Relaxed structures: PtSn on amorphous Al2O3

The learned potential PET-MAD made the oxide and the electrode by melting and quenching. DFT then relaxed the atoms toward forces of 0.1 eV/Å.

A periodic stack of oxide and electrode (Al58O87Pt29Sn29), relaxed in r2SCAN:
203
Lattice="10.5 0 0 0 10.5 0 0 0 28.4284" pbc="T T T"
O 9.106 2.333 0.181
O 1.034 6.608 0.355
O 6.66 6.633 0.438
O 9.082 8.246 0.417
Al 1.815 2.963 0.502
Al 8.668 10.066 0.519
O 9.264 5.728 0.56
O 4.557 10.14 0.573
O 3.601 2.487 0.74
Al 4.933 1.274 0.776
Al 5.358 5.696 1.14
O 2.008 9.377 1.084
O 0.383 3.875 1.176
Al 7.704 7.677 1.349
O 3.752 6.329 1.45
O 1.16 1.419 1.471
O 7.216 9.303 1.584
Al 0.197 5.562 1.709
Al 9.479 2.269 1.93
O 8.83 0.571 2.029
O 6.095 1.352 2.109
O 8.107 3.392 2.521
O 6.058 4.981 2.548
Al 7.198 0.027 2.829
Al 2.26 9.444 2.795
O 1.402 6.139 2.917
Al 3.083 6.451 3.047
O 7.677 6.965 2.978
Al 7.945 5.1 3.13
Al 6.725 2.537 3.242
Al 1.228 1.219 3.253
O 9.683 5.448 3.33
O 2.928 0.456 3.465
O 10.441 2.424 3.457
O 0.657 9.967 3.514
O 3.013 8.102 3.714
O 3.626 5.13 4.053
O 6.376 9.37 4.148
O 7.472 1.232 4.227
Al 5.448 4.901 4.227
O 5.408 3.104 4.257
Al 0.419 6.082 4.403
Al 6.896 7.677 4.376
O 7.33 4.728 4.784
O 5.545 6.618 4.838
O 1.652 1.895 5.117
Al 0.294 3.009 5.08
O 0.711 7.643 5.206
Al 0.35 9.415 5.156
Al 2.878 0.68 5.253
O 1.084 4.65 5.329
Al 2.704 8.148 5.542
Al 2.876 4.855 5.671
Al 5.609 9.989 5.67
O 4.547 0.933 5.777
Al 8.083 1.271 5.882
Al 5.189 2.609 5.946
O 9.274 2.727 5.935
O 7.855 7.723 5.858
O 1.994 9.747 5.853
O 9.455 10.169 5.916
O 4.45 8.712 6.106
Al 7.978 3.967 6.272
O 3.123 6.55 6.256
O 4.056 3.838 6.394
Al 4.865 7.01 6.467
O 6.859 2.588 6.551
O 7.048 10.395 6.638
Al 8.305 9.163 6.821
O 8.442 5.192 7.364
Al 7.643 6.709 7.448
O 5.947 6.604 7.675
O 8.394 8.146 8.245
Sn 0.042 1.079 9.119
Sn 3.094 0.006 9.295
Sn 2.902 3.106 9.459
Sn 1.299 7.026 9.525
Sn 8.579 4.688 10.431
Sn 8.571 8.601 10.376
Pt 0.615 9.421 10.557
Pt 4.771 1.57 10.817
Sn 7.302 1.084 10.942
Pt 3.266 8.328 10.884
Pt 9.598 2.414 11.168
Pt 5.974 9.262 11.175
Pt 1.813 1.451 11.43
Pt 10.034 6.552 11.472
Sn 4.51 6.112 11.569
Pt 7.098 6.67 11.655
Pt 3.479 3.633 12.004
Sn 0.904 4.305 12.346
Sn 3.813 10.337 12.589
Sn 10.244 0.178 12.752
Sn 1.553 7.664 12.854
Sn 6.855 4.553 13.253
Pt 5.488 2.334 13.414
Pt 7.839 0.869 13.571
Sn 6.924 8.788 13.627
Pt 9.26 3.481 13.725
Pt 3.028 5.711 13.819
Pt 9.494 8.078 13.853
Pt 1.221 1.967 14.193
Pt 1.304 9.564 14.709
Sn 3.447 3.231 14.847
Pt 3.488 0.509 15.076
Sn 9.489 5.757 15.079
Sn 5.543 6.054 15.543
Sn 6.15 0.799 15.615
Sn 9.425 1.674 15.747
Pt 7.137 3.351 15.651
Sn 2.749 7.559 15.781
Pt 5.074 8.859 15.924
Pt 7.598 7.68 16.108
Sn 10.098 8.653 16.53
Pt 1.242 0.933 16.831
Pt 3.247 5.13 16.784
Pt 9.345 4.051 17.114
Pt 0.69 6.246 17.33
Pt 3.587 2.307 17.476
Pt 8.361 10.352 17.493
Sn 1.316 3.523 17.659
Sn 5.629 3.9 17.812
Sn 3.721 10.285 18.059
Pt 6.049 1.235 18.191
Pt 1.754 8.614 18.192
Sn 8.748 6.324 18.362
Sn 6.406 8.943 18.481
Pt 6.106 6.331 18.715
Sn 8.385 2.262 18.962
Sn 3.434 6.755 18.992
Sn 0.055 10.482 19.114
Al 6.762 5.362 20.84
O 2.516 5.904 20.947
O 10.019 7.231 21.089
O 8.189 4.43 21.25
O 5.292 4.416 21.451
Al 1.019 6.616 21.707
O 6.654 1.813 21.791
O 7.089 6.788 21.824
O 7.616 9.148 21.893
Al 3.872 5.339 21.977
Al 8.662 7.715 22.055
Al 7.066 0.246 22.434
Al 9.337 4.297 22.475
Al 5.971 3.17 22.635
O 0.413 5.096 22.645
Al 6.06 8.096 22.604
O 4.426 6.928 22.705
O 5.419 9.824 22.849
O 1.621 7.627 23.056
O 3.117 4.319 23.292
O 7.954 0.584 23.848
O 4.923 2.132 23.809
O 9.284 3.239 23.755
O 9.299 7.444 23.765
O 6.336 4.394 23.855
Al 4.638 0.299 24.049
Al 1.494 4.712 24.033
Al 3.135 7.144 24.022
O 6.651 7.6 24.204
Al 3.266 2.733 24.446
O 2.954 0.793 24.452
Al 8.586 1.948 24.62
Al 6.075 5.923 24.586
Al 0.413 7.523 24.621
O 1.57 3.16 24.848
O 1.708 6.215 24.951
O 3.466 8.681 24.974
O 4.45 6.319 25.227
Al 8.207 7.538 25.24
O 0.653 9.288 25.176
Al 2.277 9.954 25.401
O 5.522 0.367 25.597
O 9.945 1.321 25.629
Al 5.642 2.139 25.768
O 7.375 2.378 25.868
O 8.266 9.237 25.872
O 4.133 3.067 25.993
O 7.271 6.106 25.973
Al 9.809 10.105 26.092
Al 0.493 2.677 26.174
O 9.862 7.204 26.209
Al 4.474 7.761 26.2
Al 6.722 9.891 26.517
O 10.245 4.113 26.709
O 5.803 8.508 26.892
O 2.412 10.133 27.138
O 1.405 1.977 27.506
Al 6.827 5.475 27.503
O 3.37 7.568 27.584
Al 7.535 2.231 27.69
Al 4.16 3.49 27.727
O 7.522 0.374 27.777
O 5.661 2.204 27.783
O 10.177 10.239 27.847
O 7.64 4.042 27.899
Al 10.023 7.046 27.943
O 5.159 4.941 27.981
O 2.616 4.433 28.065
Al 9.414 4.07 28.201
Al 3.329 9.202 28.334
Al 1.239 0.355 28.387
Al 2.663 6.151 28.366

A periodic stack of oxide and electrode (Al58O87Pt29Sn29), relaxed in r2SCAN:
203
Lattice="10.5 0 0 0 10.5 0 0 0 28.0843" pbc="T T T"
O 9.739 0.779 0.035
O 2.127 1.463 0.309
O 6.963 2.292 0.311
O 6.607 7.351 0.593
Al 8.079 1.001 0.846
Al 1.933 7.704 0.802
O 1.973 9.506 0.818
Al 0.103 9.704 0.99
O 3.885 7.778 1.055
O 4.923 3.427 1.152
Al 6.747 3.961 1.218
O 0.102 2.914 1.289
Al 1.206 4.4 1.358
O 2.025 6.095 1.572
O 0.232 8 1.676
Al 2.201 0.52 1.764
O 10.146 5.12 2.051
Al 6.937 7.015 2.341
O 8.436 0.436 2.425
O 6.423 5.348 2.396
O 0.611 0.23 2.5
O 7.762 3.368 2.533
Al 9.497 3.535 2.525
Al 3.953 3.074 2.589
O 2.44 3.985 2.745
Al 10.208 6.725 2.743
O 3.455 1.315 2.84
Al 4.227 8.005 2.762
Al 2.426 5.697 3.234
O 8.505 7.108 3.167
O 5.934 8.257 3.156
Al 9.744 0.734 3.518
O 3.88 6.53 3.697
O 3.381 9.231 3.721
O 9.86 2.493 3.923
O 4.973 3.484 3.986
Al 6.842 4.278 3.974
O 0.978 6.353 3.978
Al 3.909 0.364 4.272
O 8.689 4.868 4.588
O 5.65 0.225 4.727
Al 6.133 8.994 4.83
Al 8.178 6.582 4.942
O 6.481 5.889 4.955
O 9.618 10.395 5.078
O 7.279 2.927 5.217
Al 9.056 3.307 5.316
Al 4.813 6.351 5.282
O 7.613 8.352 5.438
O 2.55 2.629 5.631
Al 4.09 3.508 5.577
Al 3.1 8.754 5.595
O 4.796 8.11 5.689
Al 0.807 6.401 5.779
O 9.696 7.173 5.776
O 3.112 0.023 5.852
Al 6.388 1.536 5.879
Al 9.24 8.863 5.967
O 3.967 5.121 6.079
O 1.948 7.661 6.124
O 0.659 4.741 6.254
O 4.842 2.162 6.508
O 9.956 2.371 6.568
Al 1.14 3.149 6.658
O 7.557 0.724 6.795
Al 9.267 0.734 6.756
Al 3.207 1.418 7.034
O 9.767 9.667 7.449
O 1.91 2.257 7.981
Sn 10.295 8.794 9.417
Sn 3.985 0.211 9.458
Sn 1.081 6.036 9.56
Pt 8.923 6.689 9.97
Sn 6.84 8.351 9.963
Pt 2.354 8.65 10.246
Sn 1.725 2.346 10.275
Sn 8.611 1.023 10.494
Sn 3.97 6.613 10.899
Pt 0.568 0.122 11.036
Pt 6.082 0.291 11.047
Sn 8.772 4.365 11.172
Pt 4.077 2.177 11.53
Pt 2.308 4.567 11.49
Pt 6.536 6.021 11.459
Pt 10.258 2.46 12.224
Sn 3.733 9.785 12.229
Sn 6.481 2.928 12.395
Sn 8.775 7.141 12.632
Pt 6.579 8.579 12.644
Pt 4.563 4.731 13.025
Pt 7.909 0.567 13.133
Pt 1.853 0.895 13.398
Sn 10.207 9.742 13.378
Pt 4.195 7.446 13.528
Pt 10.033 4.899 13.59
Sn 1.946 6.12 13.631
Sn 3.9 2.344 14.266
Pt 6.514 6.301 14.364
Sn 0.924 3.047 14.8
Pt 10.334 7.436 14.812
Pt 3.734 9.757 14.868
Sn 6.617 9.32 15.107
Sn 7.994 1.954 15.34
Pt 6.019 3.877 15.546
Pt 3.169 4.475 15.721
Sn 8.602 5.522 15.837
Pt 5.45 1.119 15.923
Pt 9.292 9.835 15.935
Sn 1.475 10.343 16.231
Sn 1.688 6.545 16.593
Sn 5.031 6.468 16.605
Pt 10.291 1.879 16.916
Pt 7.562 7.74 17.108
Pt 3.299 8.529 17.285
Pt 7.941 3.62 17.572
Sn 2.24 2.837 17.713
Pt 7.691 0.771 17.791
Pt 3.519 0.589 18.149
Pt 9.952 6.592 18.147
Sn 5.764 9.521 18.239
Sn 5.521 2.466 18.256
Sn 9.338 9.252 18.538
Sn 10.114 3.87 18.883
Pt 1.805 5.208 19.006
Sn 7.301 5.898 19.033
Sn 4.385 4.946 19.286
Sn 1.79 7.86 19.384
Al 3.172 0.529 20.631
O 4.524 1.756 21.059
O 7.545 8.494 21.076
O 2.017 9.74 21.076
O 7.424 0.889 21.199
O 9.872 3.304 21.245
O 2.104 1.945 21.45
O 4.538 4.369 21.479
O 9.86 0.623 21.585
Al 8.761 1.992 21.678
Al 8.474 9.836 21.655
O 4.675 9.881 21.69
Al 5.76 0.783 21.809
Al 3.548 2.96 21.923
Al 7.227 7.042 21.935
Al 0.634 10.014 22.046
Al 0.906 3.068 22.107
O 5.382 7.063 22.187
O 9.969 8.721 22.347
O 2.133 4.274 22.547
O 7.116 5.166 22.535
Al 5.351 5.356 22.597
Al 4.561 8.528 22.747
O 8.261 2.502 23.345
O 8.107 10.034 23.424
O 5.986 1.339 23.452
O 7.848 7.354 23.624
Al 8.031 4.233 23.725
O 3.828 2.805 23.752
O 1.004 10.372 23.799
O 0.502 2.646 23.857
O 3.111 8.463 23.86
Al 9.136 8.582 23.937
Al 3.059 4.362 24.028
O 4.604 5.277 24.241
Al 7.604 0.997 24.308
O 5.484 8.823 24.272
O 9.463 4.827 24.589
Al 1.605 8.942 24.636
Al 0.309 1.154 24.778
Al 4.968 1.864 24.813
Al 6.828 7.944 24.942
O 0.134 8.012 24.922
Al 0.364 3.922 25.079
O 7.139 4.3 25.287
O 1.932 4.782 25.319
Al 4.047 9.287 25.281
O 3.9 0.575 25.373
O 9.2 0.746 25.392
O 8.175 8.769 25.71
O 6.475 1.008 25.768
Al 5.486 4.964 25.817
O 6.372 6.663 26.14
O 1.294 1.5 26.179
O 4.921 3.24 26.24
O 2.406 9.382 26.158
Al 8.633 4.519 26.344
O 10.014 3.408 26.598
Al 10.432 7.485 26.608
O 5.056 8.876 26.775
Al 8.886 10.101 26.764
Al 2.757 0.607 26.856
O 9.171 6.271 26.861
Al 2.443 5.398 26.956
O 4.184 5.878 27.004
Al 5.915 10.424 27.052
O 1.507 6.92 27.258
Al 7.559 6.534 27.471
O 10.062 8.95 27.49
Al 0.574 2.285 27.738
Al 4.959 7.381 27.748
O 4.569 0.822 27.808
Al 5.257 2.43 27.795
O 1.802 4.064 27.848
O 7.435 4.802 27.847
O 7.438 10.191 27.889

A periodic stack of oxide and electrode (Al58O87Pt29Sn29), relaxed in r2SCAN:
203
Lattice="10.5 0 0 0 10.5 0 0 0 28.6243" pbc="T T T"
O 3.21 1.388 0.028
O 8.415 8.258 0.152
O 0.34 10.437 0.354
O 6.075 10.378 0.475
O 8.293 1.639 0.565
O 5.819 7.255 0.573
Al 6.719 8.724 0.802
Al 6.57 5.714 0.864
Al 9.489 7.04 0.924
Al 9.808 1.014 1.169
Al 3.511 5.845 1.493
Al 2.35 1.323 1.589
O 5.087 4.884 1.626
Al 1.998 8.58 1.64
O 8.122 6.224 1.8
Al 7.153 0.721 1.885
O 0.504 7.47 1.912
O 0.67 1.766 2.222
O 3.311 2.625 2.303
O 6.116 2.01 2.397
O 3.273 7.482 2.401
O 7.003 9.384 2.449
O 2.403 10.197 2.412
O 2.237 5.062 2.531
Al 5.037 3.305 2.627
O 8.919 0.593 2.67
Al 1.045 6.225 3.194
Al 8.27 5.816 3.494
O 10.027 5.405 3.64
Al 10.184 1.184 3.692
Al 2.584 3.554 3.661
O 7.293 4.457 3.963
O 4.269 4.024 4.124
Al 6.928 8.858 4.118
Al 2.348 0.084 4.171
Al 3.624 7.657 4.242
O 8.076 7.402 4.342
O 1.712 7.222 4.505
O 5.478 7.842 4.45
O 0.608 10.409 4.595
O 2.679 1.752 4.683
O 9.8 2.518 4.721
O 1.483 4.283 4.895
O 3.384 9.376 4.893
Al 10.181 4.251 5.057
O 7.127 10.22 5.187
O 3.873 6.432 5.633
Al 7.32 4.162 5.696
Al 4.385 4.726 5.716
O 5.388 2.081 5.86
O 8.824 5.26 5.936
Al 8.58 7.066 6.014
Al 5.535 7.101 6.12
Al 3.715 1.951 6.166
Al 1.25 7.279 6.241
O 10.053 7.992 6.232
Al 0.2 9.7 6.249
Al 6.734 1.057 6.259
O 5.983 5.219 6.273
O 7.845 2.567 6.448
Al 9.575 2.118 6.524
O 3.32 3.651 6.72
Al 1.662 4.267 6.724
Al 3.427 9.476 6.712
O 1.748 8.894 6.824
O 0.131 3.46 6.882
O 7.15 7.636 6.882
O 9.896 0.507 6.981
O 3.323 0.626 7.243
O 1.418 5.893 7.223
O 4.841 8.513 7.163
O 6.633 0.215 7.848
Al 6.442 8.958 7.941
Sn 5.46 3.815 9.526
Sn 2.535 0.563 9.63
Sn 1.37 5.758 9.985
Sn 4.365 7.151 9.961
Pt 1.872 8.517 10.05
Sn 6.551 0.565 10.182
Sn 9.666 8.376 10.252
Pt 6.866 8.462 10.304
Sn 7.554 5.801 10.458
Pt 1.676 2.914 10.555
Pt 4.266 1.991 11.082
Pt 9.782 4.592 11.063
Pt 4.36 9.627 11.195
Sn 9.914 1.832 11.27
Pt 7.383 2.799 11.375
Pt 3.649 4.652 11.357
Pt 8.694 10.137 12.082
Pt 2.594 7.062 12.268
Pt 5.478 6.565 12.404
Pt 0.604 8.861 12.523
Pt 6.198 0.648 12.876
Sn 0.185 6.174 13.047
Sn 5.645 3.954 13.118
Sn 1.839 3.312 13.193
Pt 7.967 5.281 13.171
Sn 7.63 7.998 13.19
Sn 2.872 10.127 13.27
Pt 9.704 3.363 13.664
Pt 0.38 0.858 13.769
Pt 4.002 2 13.893
Pt 5.269 8.864 14.164
Sn 8.216 1.288 14.426
Sn 3.704 6.522 14.585
Pt 9.321 6.962 15.248
Sn 0.384 9.075 15.19
Pt 2.895 4.065 15.677
Sn 7.694 4.774 15.79
Pt 3.054 8.846 15.787
Pt 5.568 3.229 15.894
Sn 4.726 0.5 15.952
Sn 7.167 8.777 16.04
Sn 1.353 1.78 16.125
Sn 0.505 5.066 16.224
Pt 9.358 2.905 16.705
Pt 7.247 0.806 16.909
Pt 3.043 6.448 17.182
Pt 0.985 9.83 17.638
Pt 7.533 6.756 17.725
Sn 5.338 5.294 17.766
Pt 3.113 1.156 18.037
Sn 9.985 7.701 18.036
Sn 9.402 0.754 18.392
Sn 5.572 2.239 18.54
Sn 2.742 3.761 18.487
Sn 3.493 8.955 18.489
Sn 8.952 4.581 18.837
Pt 0.888 5.638 18.812
Sn 6.588 9.051 18.929
O 8.797 0.787 20.515
Al 8.199 9.663 21.281
Al 7.898 1.83 21.664
O 9.91 9.05 21.65
O 2.328 9.447 21.817
O 6.664 3.075 21.867
O 6.502 5.659 22.007
O 2.919 6.303 21.974
O 4.501 1.051 22.076
O 1.069 1.392 22.148
O 7.111 0.279 22.244
O 4.959 8.486 22.169
O 9.057 3.013 22.341
O 9.325 5.804 22.262
Al 0.772 10.025 22.284
O 3.355 3.274 22.352
Al 7.868 4.642 22.43
Al 3.145 7.997 22.368
O 7.74 8.181 22.352
Al 2.821 1.472 22.517
Al 5.091 2.726 22.515
Al 9.415 7.537 22.547
Al 6.23 7.245 22.556
Al 5.467 10.163 22.665
Al 2.629 4.873 22.913
Al 0.165 2.748 22.999
O 0.905 4.375 23.272
O 10.403 7.231 24.05
O 0.549 9.842 24.014
Al 10.018 5.447 24.073
O 2.821 7.863 24.123
O 2.781 1.081 24.247
O 8.142 4.988 24.237
O 5.205 2.581 24.278
O 5.827 7.028 24.313
O 5.22 10.18 24.392
O 3.563 5.12 24.486
O 0.145 2.149 24.647
Al 4.072 6.832 24.883
Al 1.247 0.607 25.093
Al 1.119 8.28 25.054
Al 4.349 1.168 25.16
Al 6.942 5.886 25.23
Al 4.593 3.885 25.362
O 10.37 4.912 25.844
Al 5.45 9.268 25.946
O 5.737 4.956 26.008
O 1.87 9.656 26.069
O 3.673 2.64 26.201
Al 0.069 3.027 26.242
O 1.758 6.922 26.338
O 8.122 6.506 26.432
O 4.359 7.834 26.378
O 7.056 9.039 26.447
O 4.656 0.198 26.668
O 1.038 1.444 26.744
O 10.135 8.704 26.654
Al 8.471 8.226 26.944
O 8.986 3.237 27.051
Al 8.911 5.081 27.218
Al 1.171 5.55 27.324
Al 2.437 2.35 27.367
O 1.421 3.788 27.43
Al 2.997 7.547 27.468
Al 0.887 9.643 27.538
O 5.974 2.388 27.842
Al 7.578 2.869 28.125
Al 5.054 0.994 28.178
O 10.146 5.923 28.294
O 7.531 4.658 28.435
O 2.809 6.071 28.49
O 2.21 8.722 28.528

A periodic stack of oxide and electrode (Al58O87Pt29Sn29), relaxed in r2SCAN:
203
Lattice="10.5 0 0 0 10.5 0 0 0 27.948" pbc="T T T"
O 8.105 3.025 0.165
O 9.053 5.625 0.162
O 8.402 0.283 0.393
Al 4.998 5.082 0.469
O 5.442 3.307 0.689
Al 7.807 6.864 0.697
O 6.038 6.418 0.785
O 3.28 5.237 0.971
O 4.599 0.683 1.165
O 3.875 8.387 1.151
Al 2.275 7.424 1.294
Al 0.86 1.979 1.445
O 0.798 6.196 1.41
Al 3.005 10.047 1.385
Al 7.025 3.115 1.593
O 7.277 8.448 1.558
O 1.712 3.403 1.891
Al 5.515 8 1.87
O 1.604 8.961 2.047
Al 8.633 0.584 2.092
O 2.19 0.986 2.118
O 7.071 1.466 2.393
O 8.491 6.528 2.411
O 9.945 1.752 2.483
Al 2.242 4.99 2.547
Al 5.479 0.715 2.684
O 9.405 9.643 2.695
O 6.946 4.336 2.774
Al 10.182 6.119 2.819
O 2.771 6.699 2.929
Al 8.369 8.263 2.996
O 5.47 9.517 3.03
Al 2.817 2.39 3.173
O 3.457 4.057 3.526
O 5.614 7.057 3.458
Al 0.587 9.073 3.528
O 4.389 1.598 3.743
O 0.716 5.074 3.79
Al 6.688 5.685 3.844
O 10.047 7.591 3.879
Al 10.449 1.454 4.177
O 1.517 2.248 4.406
Al 3.253 7.219 4.513
O 7.641 8.344 4.649
Al 5.896 8.887 4.645
O 0.455 10.358 4.701
O 8.844 1.125 4.873
O 1.878 8.352 4.932
O 8.03 5.746 5.13
Al 4.051 4.412 5.157
O 5.73 4.91 5.237
O 6.005 0.079 5.418
O 4.338 8.381 5.402
Al 4.757 1.53 5.538
Al 1.134 5.157 5.529
O 2.886 5.751 5.5
Al 9.022 7.262 5.465
Al 7.414 1.096 5.912
O 6.359 2.498 5.896
Al 7.249 4.132 5.928
O 3.682 2.953 6.038
O 3.238 0.592 6.11
Al 2.039 2.117 6.135
Al 3.018 9.37 6.15
Al 9.778 0.048 6.237
O 0.109 6.419 6.214
O 9.749 8.734 6.402
Al 0.854 7.99 6.492
O 1.115 3.751 6.566
O 0.416 1.399 6.739
O 8.678 3.548 6.697
O 8.346 0.503 7.265
Al 10.175 2.985 7.364
O 2.086 8.691 7.446
Sn 7.879 1.602 9.318
Sn 5.508 4.963 9.582
Pt 10.384 2.543 9.747
Sn 4.555 8.035 9.729
Sn 1.23 0.025 9.831
Sn 1.841 4.542 9.966
Pt 7.378 6.832 10.024
Sn 7.149 9.432 9.979
Pt 2.753 2.135 10.268
Sn 9.176 4.886 10.258
Pt 5.511 2.539 10.612
Sn 9.649 7.961 11.008
Pt 9.394 0.151 11.238
Pt 3.498 6.132 11.196
Pt 7.215 4.454 11.94
Pt 0.559 5.953 11.862
Sn 4.254 0.604 11.953
Sn 1.003 2.305 12.413
Pt 4.479 8.515 12.388
Sn 7.919 2.004 12.594
Sn 4.586 4.105 12.605
Pt 6.77 10.041 12.56
Pt 1.593 10.116 12.582
Sn 6.732 7.04 12.687
Pt 9.727 4.012 13.235
Sn 2.138 7.581 13.269
Pt 2.23 4.853 13.666
Pt 9.311 7.013 13.667
Sn 9.592 9.635 13.736
Pt 3.223 2.201 13.952
Pt 6.446 4.884 14.566
Pt 7.589 0.695 15.035
Sn 5.58 9.357 14.955
Sn 2.139 0.155 15.188
Sn 5.537 2.393 15.227
Sn 4.148 5.845 15.331
Sn 9.379 2.615 15.447
Pt 7.305 7.406 15.462
Pt 3.227 8.222 15.646
Pt 9.033 5.249 15.758
Sn 2.136 3.811 16.123
Pt 10.209 0.007 16.239
Sn 9.808 7.848 16.351
Pt 1.491 6.486 17.004
Pt 4.081 10.329 17.179
Pt 4.676 3.87 17.334
Pt 7.737 9.443 17.26
Sn 6.867 5.473 17.37
Pt 5.47 7.747 17.422
Pt 6.29 1.489 17.617
Pt 0.586 2.262 17.653
Pt 8.327 3.365 17.865
Sn 1.715 9.127 17.911
Sn 10.429 4.861 18.219
Sn 3.14 1.994 18.436
Sn 3.653 6.099 18.546
Sn 8.896 0.896 18.571
Sn 5.862 9.761 19.167
O 9.959 5.681 20.248
O 0.28 0.324 21.002
O 3.177 0.313 21.174
Al 0.147 7.021 21.264
Al 9.358 4.474 21.398
O 1.606 8.116 21.429
Al 1.669 9.936 21.438
O 8.141 1.581 21.495
O 7.643 4.243 21.698
Al 9.815 1.44 21.834
O 0.012 3.157 21.766
O 5.24 2.757 21.928
O 9.38 7.96 21.933
Al 3.81 1.651 22.024
O 1.266 5.782 22.147
Al 6.988 2.642 22.18
O 6.618 7.123 22.29
O 2.892 3.165 22.417
Al 1.382 4.024 22.542
Al 2.447 7.052 22.735
Al 4.453 4.098 22.947
Al 7.562 5.655 22.947
O 3.805 5.775 22.895
Al 7.966 8.223 22.873
O 9.367 5.363 22.981
O 3.895 8.208 22.961
Al 5.15 6.943 23.299
O 1.804 10.141 23.295
O 4.303 0.798 23.597
O 9.742 0.953 23.614
O 6.065 4.927 23.578
O 7.426 9.677 23.565
Al 3.492 9.734 23.698
O 6.894 1.962 23.948
Al 8.063 0.61 24.219
O 0.985 4.334 24.226
Al 0.052 5.922 24.239
O 8.108 7.019 24.241
Al 0.701 0.414 24.411
O 1.392 7.254 24.354
Al 5.251 1.832 24.683
O 4.567 3.443 24.656
O 5.499 6.832 25.085
O 1.331 1.837 25.325
Al 5.437 4.956 25.351
O 3.407 9.146 25.387
Al 0.566 3.444 25.651
Al 7.206 6.944 25.713
Al 1.763 8.348 25.8
O 9.92 5.716 25.869
O 0.854 9.909 25.856
O 8.232 0.431 25.986
O 9.398 3.041 26.049
O 7.069 5.139 26.195
O 4.96 1.156 26.305
Al 4.377 9.908 26.672
Al 1.657 0.92 26.838
O 4.335 4.848 26.771
Al 8.573 4.437 26.856
O 1.185 4.44 27.039
O 7.987 7.854 27.036
O 5.891 9.33 27.125
Al 8.957 1.633 27.212
Al 7.582 9.64 27.222
O 1.549 7.382 27.306
O 2.903 2.43 27.496
Al 2.809 4.191 27.528
Al 0.283 6.007 27.487
O 2.825 10.295 27.561
O 0.27 1.488 27.814
Al 4.545 1.934 27.877
